Relaxed structures from a DFT study of these cases:
- a Ge dangling bond (backed by three Ge) with added H near the interface of nitrided GeO2 on Ge(001)
- a Ge dangling bond (backed by three Ge) near the interface of nitrided GeO2 on Ge(001)

They can include metastable forms and reference structures, such as a clean host or a free molecule. Learned potentials proposed many of the starting structures, and made any amorphous part.

A periodic cell (Ge125H5N8O56, charge +1), relaxed in r2SCAN:
194
Lattice="11.3532 0 0 0 11.3532 0 0.4159 -0.037 28.0251" pbc="T T T"
O 5.502 0.05 0.155
O 5.651 5.443 0.16
O 0.118 6.197 0.193
Ge 4.502 10.044 0.743
Ge 1.173 0.935 0.836
Ge 6.931 6.541 0.765
Ge 10.635 10.589 0.928
Ge 9.539 3.57 1.026
Ge 4.445 4.391 0.961
Ge 1.494 7.065 0.995
Ge 7.693 1.925 1.174
Ge 5.867 8.441 2.029
Ge 0.142 2.727 2.184
Ge 8.613 5.528 2.223
Ge 0.158 8.681 2.218
Ge 2.934 11.255 2.215
Ge 8.786 0.066 2.297
Ge 5.789 2.842 2.338
Ge 2.935 5.664 2.361
Ge 10.063 7.096 3.523
Ge 7.311 9.843 3.5
Ge 4.363 1.342 3.62
Ge 1.513 4.167 3.633
Ge 4.428 7.144 3.633
Ge 10.138 1.427 3.798
Ge 7.201 4.258 3.777
Ge 1.597 9.903 3.76
Ge 5.84 11.233 4.947
Ge 2.928 2.756 5.046
Ge 0.12 5.659 5
Ge 8.674 8.477 5.023
Ge 8.661 2.846 5.144
Ge 5.818 5.726 5.112
Ge 3.025 8.486 5.121
Ge 0.183 11.336 5.159
Ge 7.264 1.282 6.407
Ge 4.323 4.258 6.418
Ge 10.097 4.273 6.515
Ge 1.576 7.028 6.473
Ge 7.245 7.137 6.516
Ge 4.448 9.912 6.503
Ge 10.091 9.89 6.498
Ge 1.571 1.398 6.57
Ge 5.585 2.561 7.647
Ge 2.979 5.638 7.946
Ge 8.75 5.776 7.889
Ge 0.189 8.483 7.888
Ge 3.003 11.305 7.921
Ge 8.676 11.315 7.929
Ge 0.156 2.852 7.951
Ge 5.843 8.523 7.964
H 6.591 3.552 8.522
Ge 1.604 9.87 9.34
Ge 4.373 1.349 9.377
Ge 10.088 1.415 9.361
Ge 1.574 4.239 9.386
Ge 4.41 7.082 9.367
Ge 10.149 7.132 9.369
Ge 7.277 9.926 9.371
Ge 7.493 4.514 9.536
Ge 0.187 11.301 10.731
Ge 5.86 -0.005 10.764
Ge 3.004 2.813 10.779
Ge 8.7 2.863 10.826
Ge 0.186 5.697 10.783
Ge 5.828 5.71 10.844
Ge 3.008 8.492 10.831
Ge 8.704 8.519 10.779
Ge 1.618 1.331 12.168
Ge 7.182 1.485 12.182
Ge 4.435 4.203 12.211
Ge 10.1 4.344 12.219
Ge 7.306 7.12 12.231
Ge 4.484 9.933 12.219
Ge 10.136 9.908 12.194
Ge 1.579 7.067 12.268
Ge 11.495 2.791 13.449
Ge 8.679 0.071 13.45
Ge 3.038 5.603 13.622
Ge 3.084 -0.018 13.657
Ge 5.772 2.812 13.735
Ge 8.703 5.768 13.722
Ge 5.909 8.515 13.654
Ge 11.481 8.465 13.704
Ge 10.052 1.463 14.881
Ge 1.534 4.101 14.885
Ge 7.36 10.057 14.936
Ge 7.288 4.248 15.028
Ge 4.47 7.054 15.017
Ge 1.647 9.893 15.009
Ge 4.382 1.37 15.272
Ge 10 7.219 15.324
Ge 11.569 0.097 16.173
Ge 0.343 5.695 16.266
Ge 8.732 2.864 16.371
Ge 6.026 5.801 16.427
Ge 2.767 8.141 16.367
Ge 2.53 2.554 16.533
Ge 9.055 9.286 16.531
Ge 5.977 11.283 16.531
O 1.711 6.753 16.557
O 7.223 7.051 16.907
N 1.22 1.343 17.206
H 9.67 3.707 17.225
N 10.461 10.329 17.201
O 4.945 10.158 17.449
Ge 7.242 1.598 17.811
O 11.539 4.767 17.799
N 2.971 3.636 18.014
O 5.402 5.272 17.998
O 5.707 2.487 18.052
O 3.175 8.227 18.077
N 8.069 9.41 18.123
Ge 7.32 7.792 18.515
Ge 4.704 3.793 18.621
Ge 4.544 9.036 18.742
Ge 11.109 9.632 18.799
O 1.385 10.264 18.814
Ge 1.545 0.663 18.861
Ge 1.564 4.462 18.868
O 11.219 7.888 18.854
O 5.738 7.862 19.207
O 3.209 0.975 19.274
N 8.205 1.141 19.353
O 8.398 6.852 19.473
Ge 8.433 10.63 19.512
O 1.895 6.009 19.599
O 8.539 4.03 19.819
O 0.406 0.969 20.143
O 10.035 10.184 20.08
Ge 0.488 6.889 20.164
O 1.012 3.587 20.264
O 4.141 9.735 20.276
O 4.82 3.81 20.369
Ge 3.912 0.05 20.592
Ge 8.866 5.598 20.561
O 7.192 10.114 20.611
Ge 8.457 2.465 20.662
O 5.406 0.9 20.84
O 10.579 5.848 20.817
Ge 11.636 2.34 21.207
Ge 5.398 2.548 21.447
O 1.13 7.891 21.428
O 9.934 2.422 21.624
O 7.108 2.7 21.805
O 2.875 0.132 21.978
O 7.986 5.691 22.078
Ge 7.276 9.993 22.349
O 8.201 8.506 22.543
O 1.22 2.269 22.699
O 4.214 2.592 22.761
O 5.695 7.337 22.941
Ge 2.797 1.555 22.997
Ge 7.426 7.038 23.041
H 5.896 10.04 22.953
O 8.324 11.28 22.968
Ge 1.493 7.444 23.07
O 1.622 5.668 23.252
O 3.042 8.128 23.522
O 11.514 8.252 23.891
Ge 4.469 7.34 24.18
O 2.985 0.879 24.593
O 4.176 5.651 24.566
Ge 8.584 0.022 24.7
Ge 2.507 5.142 24.708
O 7.706 6.849 24.735
O 9.4 1.525 25.088
O 2.598 3.466 25.213
H 7.138 4.064 25.236
Ge 11.058 9.352 25.165
O 9.383 9.876 25.18
O 0.457 10.946 25.156
O 6.948 11.318 25.4
N 8.093 4.177 25.554
O 10.335 5.856 25.653
O 4.908 8.198 25.652
Ge 2.029 0.009 25.775
O 1.789 6.258 25.839
Ge 8.591 5.873 25.857
O 2.597 9.76 26.145
O 5.031 1.94 26.16
Ge 8.887 2.732 26.277
Ge 3.41 2.554 26.53
Ge 11.598 6.633 26.547
O 11.327 8.374 26.607
Ge 6.345 0.924 26.744
Ge 3.876 8.845 26.925
N 2.23 1.235 27.118
O 10.206 3.38 27.263
N 7.754 1.84 27.39
O 8.335 6.773 27.351
H 10.45 10.298 27.584
O 3.665 3.712 27.829
O 3.126 7.536 27.837

A periodic cell (Ge125H5N8O56, net moment 1 μB), relaxed in r2SCAN:
194
Lattice="11.3532 0 0 0 11.3532 0 0.4159 -0.037 28.0251" pbc="T T T"
O 5.515 0.045 0.158
O 5.662 5.469 0.163
O 0.139 6.195 0.2
Ge 1.183 0.947 0.845
Ge 6.948 6.556 0.783
Ge 4.516 10.048 0.771
Ge 10.648 10.602 0.927
Ge 9.563 3.57 1.045
Ge 4.47 4.405 0.97
Ge 1.512 7.071 1.008
Ge 7.714 1.926 1.192
Ge 5.888 8.455 2.063
Ge 0.172 2.737 2.213
Ge 8.624 5.526 2.235
Ge 0.171 8.698 2.217
Ge 2.941 11.271 2.227
Ge 8.802 0.062 2.311
Ge 5.812 2.854 2.351
Ge 2.954 5.669 2.374
Ge 10.069 7.117 3.504
Ge 7.314 9.872 3.541
Ge 4.368 1.362 3.623
Ge 4.441 7.149 3.65
Ge 1.545 4.181 3.668
Ge 10.152 1.431 3.807
Ge 7.218 4.263 3.802
Ge 1.607 9.913 3.772
Ge 0.123 5.693 4.985
Ge 8.68 8.469 5.031
Ge 5.844 11.29 4.976
Ge 2.984 2.781 5.09
Ge 5.818 5.727 5.14
Ge 3.038 8.496 5.139
Ge 8.685 2.836 5.17
Ge 0.195 11.343 5.182
Ge 7.24 1.33 6.458
Ge 4.405 4.232 6.499
Ge 10.126 4.305 6.494
Ge 1.588 7.026 6.472
Ge 7.272 7.113 6.534
Ge 4.472 9.922 6.508
Ge 10.117 9.854 6.495
Ge 1.624 1.388 6.574
Ge 5.85 2.797 7.895
Ge 0.232 2.892 7.907
Ge 2.994 5.638 7.943
Ge 8.689 5.678 7.938
Ge 0.199 8.457 7.91
Ge 8.644 11.241 7.88
Ge 3.042 11.305 7.949
Ge 5.85 8.51 7.967
H 8.759 2.708 8.1
Ge 9.719 1.774 9.015
Ge 4.424 1.409 9.335
Ge 7.211 4.286 9.321
Ge 10.104 7.096 9.347
Ge 1.578 9.906 9.348
Ge 1.6 4.242 9.4
Ge 4.385 7.101 9.37
Ge 7.272 9.911 9.386
Ge 11.438 0.038 10.619
Ge 5.847 0.012 10.755
Ge 3.006 2.785 10.789
Ge 0.161 5.686 10.771
Ge 5.813 5.678 10.78
Ge 2.982 8.512 10.833
Ge 8.706 8.506 10.79
Ge 8.565 2.958 10.858
Ge 1.578 1.283 12.118
Ge 10.17 9.93 12.145
Ge 7.176 1.47 12.2
Ge 4.426 4.208 12.19
Ge 10.067 4.339 12.21
Ge 1.562 7.057 12.247
Ge 7.28 7.083 12.186
Ge 4.478 9.934 12.203
Ge 8.68 0.039 13.447
Ge 11.484 2.773 13.42
Ge 3.02 5.587 13.615
Ge 5.899 8.492 13.631
Ge 3.073 11.331 13.65
Ge 5.754 2.812 13.733
Ge 8.685 5.773 13.716
Ge 11.474 8.46 13.69
Ge 10.04 1.457 14.864
Ge 1.51 4.09 14.87
Ge 7.344 10.034 14.926
Ge 7.277 4.244 15.018
Ge 4.454 7.041 14.997
Ge 1.64 9.883 14.994
Ge 4.367 1.368 15.26
Ge 9.993 7.22 15.306
Ge 11.557 0.089 16.164
Ge 0.329 5.686 16.261
Ge 8.724 2.861 16.361
Ge 6.012 5.795 16.424
Ge 2.753 8.124 16.366
Ge 2.516 2.55 16.524
Ge 9.043 9.275 16.53
Ge 5.966 11.277 16.517
O 1.692 6.745 16.584
O 7.202 7.05 16.914
N 1.213 1.33 17.202
H 9.656 3.701 17.225
N 10.452 10.321 17.199
O 4.941 10.173 17.473
Ge 7.235 1.591 17.8
O 11.526 4.763 17.803
N 2.957 3.626 18.014
O 5.386 5.266 17.997
O 5.704 2.477 18.076
O 3.176 8.216 18.074
N 8.064 9.403 18.131
Ge 7.311 7.788 18.519
Ge 4.691 3.785 18.617
Ge 4.538 9.032 18.743
Ge 11.1 9.628 18.795
O 1.378 10.256 18.82
Ge 1.538 0.655 18.854
Ge 1.553 4.458 18.865
O 11.211 7.884 18.865
O 5.733 7.864 19.222
O 3.2 0.971 19.278
N 8.2 1.135 19.347
O 8.387 6.845 19.478
Ge 8.427 10.627 19.512
O 1.889 6.001 19.605
O 8.541 4.027 19.823
O 0.403 0.965 20.141
O 10.031 10.183 20.081
Ge 0.486 6.886 20.171
O 0.997 3.59 20.267
O 4.124 9.725 20.279
O 4.803 3.805 20.367
Ge 3.901 0.041 20.592
Ge 8.863 5.595 20.566
O 7.197 10.117 20.626
Ge 8.452 2.457 20.655
O 5.396 0.89 20.843
O 10.574 5.852 20.83
Ge 11.63 2.334 21.205
Ge 5.388 2.542 21.438
O 1.136 7.886 21.434
O 9.928 2.412 21.622
O 7.1 2.695 21.794
O 2.865 0.127 21.979
O 7.983 5.689 22.084
Ge 7.293 9.994 22.363
O 8.214 8.503 22.553
O 1.214 2.264 22.698
O 4.207 2.589 22.755
Ge 2.792 1.55 22.998
O 5.704 7.346 22.952
H 5.915 10.042 22.974
O 8.343 11.28 22.978
Ge 7.434 7.038 23.051
Ge 1.504 7.444 23.077
O 1.64 5.667 23.252
O 3.053 8.131 23.526
O 11.528 8.259 23.895
Ge 4.478 7.348 24.194
O 2.993 0.875 24.59
O 4.189 5.658 24.574
Ge 8.602 0.028 24.711
Ge 2.522 5.143 24.711
O 7.714 6.843 24.744
O 9.414 1.534 25.095
O 2.616 3.467 25.213
Ge 11.077 9.356 25.176
O 9.401 9.88 25.185
O 0.475 10.949 25.164
H 7.143 4.069 25.286
O 6.966 -0.03 25.408
N 8.107 4.182 25.574
O 10.345 5.862 25.665
O 4.919 8.21 25.661
Ge 2.046 0.017 25.788
O 1.793 6.26 25.832
Ge 8.601 5.88 25.878
O 5.047 1.938 26.161
O 2.619 9.77 26.155
Ge 8.905 2.734 26.297
Ge 3.43 2.562 26.54
Ge 11.612 6.633 26.561
O 11.345 8.375 26.614
Ge 6.362 0.926 26.756
Ge 3.892 8.851 26.947
N 2.246 1.248 27.123
O 10.229 3.377 27.275
N 7.772 1.84 27.403
O 8.346 6.794 27.36
H 10.47 10.318 27.578
O 3.694 3.733 27.82
O 3.124 7.532 27.823

A periodic cell (Ge125H5N8O56, charge -1), relaxed in r2SCAN:
194
Lattice="11.3532 0 0 0 11.3532 0 0.4159 -0.037 28.0251" pbc="T T T"
O 5.511 0.049 0.15
O 5.667 5.474 0.177
O 0.143 6.197 0.199
Ge 6.953 6.562 0.799
Ge 4.518 10.051 0.776
Ge 1.198 0.949 0.863
Ge 10.662 10.601 0.949
Ge 9.562 3.574 1.04
Ge 4.474 4.408 0.985
Ge 1.516 7.075 1.013
Ge 7.718 1.932 1.191
Ge 5.892 8.464 2.069
Ge 0.165 2.741 2.21
Ge 8.631 5.527 2.241
Ge 0.178 8.688 2.236
Ge 2.96 11.274 2.245
Ge 8.808 0.072 2.313
Ge 5.819 2.854 2.357
Ge 2.954 5.674 2.381
Ge 10.081 7.095 3.531
Ge 7.327 9.88 3.546
Ge 4.396 1.36 3.649
Ge 1.539 4.176 3.664
Ge 4.445 7.156 3.657
Ge 10.158 1.433 3.817
Ge 7.221 4.268 3.809
Ge 1.618 9.913 3.779
Ge 0.134 5.665 5.024
Ge 8.69 8.472 5.022
Ge 5.882 11.294 5.014
Ge 2.975 2.78 5.072
Ge 5.815 5.73 5.139
Ge 3.045 8.501 5.147
Ge 8.682 2.841 5.169
Ge 0.199 11.336 5.182
Ge 7.264 1.366 6.508
Ge 4.374 4.237 6.478
Ge 10.102 4.285 6.536
Ge 1.589 7.037 6.49
Ge 7.269 7.136 6.519
Ge 4.474 9.933 6.522
Ge 10.097 9.87 6.496
Ge 1.611 1.404 6.566
Ge 5.815 2.826 7.873
Ge 0.201 2.857 7.941
Ge 2.994 5.641 7.945
Ge 8.695 5.729 7.924
Ge 0.181 8.467 7.902
Ge 3.044 11.335 7.946
Ge 8.705 11.309 7.923
Ge 5.862 8.523 7.972
Ge 7.199 4.331 9.248
Ge 10.184 1.361 9.322
Ge 1.633 9.86 9.33
Ge 4.442 1.406 9.35
H 7.444 1.564 9.423
Ge 1.583 4.255 9.4
Ge 4.418 7.08 9.378
Ge 10.137 7.087 9.367
Ge 7.281 9.939 9.382
Ge 8.323 2.536 10.409
Ge 0.233 11.277 10.734
Ge 3.01 2.793 10.767
Ge 11.469 5.624 10.813
Ge 5.855 5.671 10.783
Ge 2.985 8.456 10.825
Ge 8.694 8.495 10.761
Ge 5.817 11.321 10.786
Ge 9.875 4.186 12.027
Ge 1.614 1.338 12.178
Ge 7.128 1.437 12.227
Ge 4.432 4.21 12.18
Ge 1.535 7.027 12.237
Ge 7.299 7.081 12.206
Ge 4.448 9.896 12.211
Ge 10.122 9.901 12.169
Ge 11.423 2.818 13.354
Ge 8.669 0.056 13.458
Ge 3.017 5.585 13.598
Ge 5.894 8.481 13.625
Ge 5.756 2.826 13.733
Ge 8.742 5.733 13.652
Ge 11.457 8.449 13.678
Ge 3.07 11.32 13.653
Ge 1.485 4.08 14.833
Ge 10.056 1.468 14.852
Ge 7.347 10.018 14.924
Ge 7.291 4.27 14.994
Ge 4.455 7.032 15.001
Ge 1.62 9.877 14.991
Ge 4.371 1.37 15.25
Ge 9.97 7.201 15.295
Ge 11.549 0.088 16.155
Ge 0.327 5.686 16.232
Ge 8.722 2.87 16.335
Ge 2.744 8.119 16.338
Ge 6.022 5.789 16.413
Ge 2.505 2.55 16.495
Ge 9.046 9.261 16.526
Ge 5.97 11.28 16.497
O 1.693 6.734 16.589
O 7.222 7.026 16.933
N 1.21 1.327 17.193
H 9.649 3.701 17.215
N 10.439 10.335 17.206
O 4.936 10.216 17.493
Ge 7.239 1.596 17.772
O 11.524 4.763 17.783
N 2.954 3.626 17.993
O 5.401 5.249 17.99
O 5.698 2.451 18.102
O 3.161 8.237 18.05
N 8.057 9.403 18.128
Ge 7.302 7.793 18.521
Ge 4.686 3.776 18.601
Ge 4.524 9.042 18.724
Ge 1.529 0.66 18.843
Ge 1.552 4.463 18.839
Ge 11.092 9.635 18.792
O 1.372 10.259 18.835
O 11.2 7.89 18.865
O 5.713 7.868 19.202
O 3.182 0.984 19.297
N 8.195 1.139 19.331
O 8.356 6.886 19.541
Ge 8.423 10.631 19.498
O 1.886 6.003 19.593
O 8.522 4.043 19.817
O 0.385 0.976 20.124
O 10.022 10.185 20.081
Ge 0.483 6.885 20.159
O 1 3.599 20.251
O 4.107 9.718 20.271
O 4.781 3.799 20.357
Ge 3.885 0.032 20.591
Ge 8.44 2.462 20.634
Ge 8.857 5.601 20.572
O 7.195 10.123 20.623
O 10.572 5.849 20.82
O 5.381 0.874 20.856
Ge 11.621 2.347 21.183
Ge 5.373 2.536 21.421
O 1.13 7.879 21.431
O 9.918 2.432 21.604
O 7.086 2.695 21.775
O 2.856 0.112 21.987
O 8.004 5.685 22.111
Ge 7.293 9.999 22.355
O 8.214 8.509 22.559
O 1.204 2.265 22.681
O 4.194 2.588 22.744
Ge 2.779 1.549 22.986
O 5.709 7.34 22.956
H 5.918 10.042 22.973
O 8.342 11.286 22.975
Ge 7.441 7.04 23.058
Ge 1.502 7.445 23.073
O 1.637 5.668 23.252
O 3.055 8.128 23.516
O 11.534 8.273 23.893
Ge 4.479 7.351 24.194
O 2.977 0.893 24.588
O 4.187 5.66 24.576
Ge 8.599 0.035 24.707
Ge 2.519 5.148 24.714
O 7.718 6.859 24.753
O 9.408 1.543 25.088
O 2.607 3.477 25.227
Ge 11.078 9.364 25.178
O 9.401 9.889 25.183
O 0.473 10.958 25.176
H 7.137 4.08 25.292
O 6.964 -0.024 25.405
N 8.104 4.191 25.575
O 10.343 5.872 25.667
O 4.918 8.212 25.66
Ge 2.047 0.026 25.793
O 1.789 6.276 25.823
Ge 8.6 5.889 25.886
O 2.63 9.778 26.139
O 5.045 1.943 26.153
Ge 8.902 2.742 26.295
Ge 3.431 2.569 26.547
Ge 11.612 6.64 26.565
O 11.342 8.381 26.614
Ge 6.36 0.933 26.754
Ge 3.893 8.859 26.949
N 2.253 1.251 27.133
O 10.229 3.384 27.266
N 7.771 1.845 27.399
O 8.346 6.8 27.368
H 10.495 10.323 27.592
O 3.703 3.74 27.824
O 3.114 7.539 27.813

A periodic cell (Ge125H5N8O56, charge +1), relaxed in HSE06:
194
Lattice="11.3532 0 0 0 11.3532 0 0.4159 -0.037 28.0251" pbc="T T T"
O 5.537 0.045 0.171
O 5.661 5.445 0.194
O 0.134 6.229 0.216
Ge 1.201 0.934 0.839
Ge 6.947 6.538 0.771
Ge 4.534 10.049 0.755
Ge 10.665 10.586 0.948
Ge 4.467 4.393 0.991
Ge 1.508 7.079 1.02
Ge 9.56 3.564 1.055
Ge 7.709 1.925 1.191
Ge 5.884 8.43 2.034
Ge 0.187 2.73 2.19
Ge 8.63 5.531 2.234
Ge 2.962 11.26 2.227
Ge 8.804 0.062 2.3
Ge 0.178 8.686 2.252
Ge 5.814 2.85 2.363
Ge 2.95 5.67 2.378
Ge 10.079 7.093 3.536
Ge 7.339 9.821 3.495
Ge 4.383 1.355 3.64
Ge 4.443 7.151 3.647
Ge 1.55 4.166 3.666
Ge 10.177 1.423 3.783
Ge 7.208 4.275 3.794
Ge 1.624 9.916 3.777
Ge 5.842 11.197 4.926
Ge 0.136 5.661 5.012
Ge 8.693 8.469 5.037
Ge 2.972 2.764 5.098
Ge 8.735 2.888 5.112
Ge 5.827 5.747 5.135
Ge 3.043 8.497 5.139
Ge 0.207 11.343 5.173
Ge 7.493 1.126 6.237
Ge 4.331 4.31 6.466
Ge 10.114 4.297 6.545
Ge 1.573 7.048 6.477
Ge 7.262 7.14 6.534
Ge 4.464 9.92 6.53
Ge 10.131 9.868 6.499
Ge 1.582 1.412 6.589
H 6.399 1.958 7.168
Ge 8.69 5.724 7.923
Ge 0.188 8.466 7.91
Ge 3.021 11.331 7.934
Ge 0.16 2.857 7.967
Ge 2.954 5.679 7.961
Ge 5.845 8.516 7.978
Ge 8.74 11.272 7.956
Ge 5.595 3.055 8.135
Ge 1.609 9.882 9.341
Ge 4.354 1.383 9.415
Ge 10.086 1.432 9.382
Ge 1.567 4.254 9.401
Ge 7.286 4.324 9.357
Ge 4.402 7.088 9.391
Ge 10.111 7.109 9.362
Ge 7.261 9.935 9.378
Ge 0.178 11.303 10.735
Ge 5.85 0.014 10.775
Ge 2.967 2.821 10.818
Ge 8.635 2.882 10.781
Ge 0.161 5.702 10.786
Ge 5.837 5.674 10.806
Ge 2.996 8.502 10.84
Ge 8.689 8.517 10.775
Ge 1.583 1.333 12.187
Ge 7.18 1.492 12.186
Ge 4.425 4.218 12.207
Ge 10.052 4.337 12.186
Ge 7.283 7.103 12.202
Ge 4.472 9.94 12.217
Ge 10.123 9.906 12.188
Ge 1.561 7.068 12.266
Ge 8.668 0.069 13.447
Ge 11.448 2.796 13.438
Ge 3.024 5.606 13.618
Ge 5.895 8.507 13.63
Ge 3.072 -0.009 13.653
Ge 5.754 2.814 13.728
Ge 8.681 5.767 13.703
Ge 11.464 8.466 13.695
Ge 10.031 1.46 14.886
Ge 1.508 4.103 14.865
Ge 7.341 10.049 14.922
Ge 7.269 4.251 15.017
Ge 4.46 7.058 15.002
Ge 1.635 9.895 14.991
Ge 4.361 1.38 15.268
Ge 9.975 7.219 15.303
Ge 11.554 0.086 16.164
Ge 0.328 5.708 16.238
Ge 2.756 8.148 16.342
Ge 8.711 2.868 16.364
Ge 6.01 5.804 16.414
Ge 2.496 2.552 16.523
O 1.677 6.784 16.515
Ge 9.035 9.278 16.519
Ge 5.957 11.282 16.514
O 7.213 7.034 16.912
N 1.214 1.321 17.191
H 9.648 3.71 17.224
N 10.453 10.302 17.173
O 4.959 10.153 17.449
Ge 7.214 1.603 17.793
O 11.526 4.775 17.759
O 5.687 2.499 18.022
N 2.93 3.613 18.018
O 5.336 5.264 17.953
O 3.17 8.235 18.044
N 8.07 9.397 18.122
Ge 7.313 7.786 18.509
Ge 4.669 3.786 18.598
Ge 4.533 9.029 18.724
Ge 1.546 0.643 18.838
Ge 1.523 4.456 18.849
Ge 11.089 9.629 18.777
O 1.362 10.254 18.777
O 11.197 7.894 18.884
O 5.73 7.866 19.185
O 3.203 0.941 19.261
N 8.173 1.142 19.331
O 8.36 6.832 19.476
Ge 8.419 10.637 19.492
O 1.857 5.993 19.588
O 8.553 4.028 19.832
O 10.029 10.221 20.042
O 0.447 0.951 20.145
O 0.889 3.598 20.213
Ge 0.477 6.89 20.176
O 4.809 3.794 20.34
O 4.135 9.729 20.254
Ge 3.907 0.036 20.584
Ge 8.446 2.455 20.642
Ge 8.857 5.598 20.566
O 7.216 10.128 20.627
O 5.385 0.901 20.827
O 10.556 5.882 20.836
Ge 11.62 2.323 21.186
Ge 5.385 2.545 21.425
O 1.15 7.865 21.44
O 9.92 2.362 21.595
O 7.093 2.693 21.771
O 2.887 0.122 21.977
O 7.976 5.697 22.076
Ge 7.304 9.995 22.359
O 8.212 8.504 22.55
O 1.234 2.277 22.654
O 4.201 2.587 22.731
Ge 2.793 1.549 22.978
Ge 7.441 7.04 23.046
O 5.716 7.344 22.97
H 5.923 10.038 22.965
O 8.338 11.273 23.003
Ge 1.51 7.444 23.081
O 1.633 5.677 23.297
O 3.059 8.117 23.534
O 11.547 8.269 23.899
Ge 4.484 7.344 24.195
O 2.966 0.907 24.582
O 4.188 5.661 24.576
Ge 8.601 0.02 24.726
Ge 2.528 5.152 24.738
O 7.75 6.838 24.728
O 9.407 1.52 25.126
H 7.209 4.066 25.165
Ge 11.082 9.359 25.17
O 9.414 9.887 25.2
O 0.484 10.943 25.175
O 2.626 3.488 25.261
O 6.978 -0.034 25.439
N 8.126 4.181 25.572
O 10.359 5.872 25.688
O 4.912 8.19 25.672
Ge 2.05 0.026 25.777
Ge 8.617 5.876 25.865
O 1.812 6.249 25.879
O 2.658 9.798 26.146
O 5.031 1.907 26.176
Ge 8.902 2.736 26.301
Ge 3.431 2.555 26.555
Ge 11.625 6.646 26.569
O 11.363 8.383 26.604
Ge 6.364 0.93 26.767
Ge 3.897 8.858 26.939
N 2.247 1.24 27.126
O 10.206 3.385 27.296
N 7.757 1.866 27.413
O 8.33 6.767 27.352
H 10.485 10.268 27.607
O 3.707 3.675 27.873
O 3.122 7.587 27.871
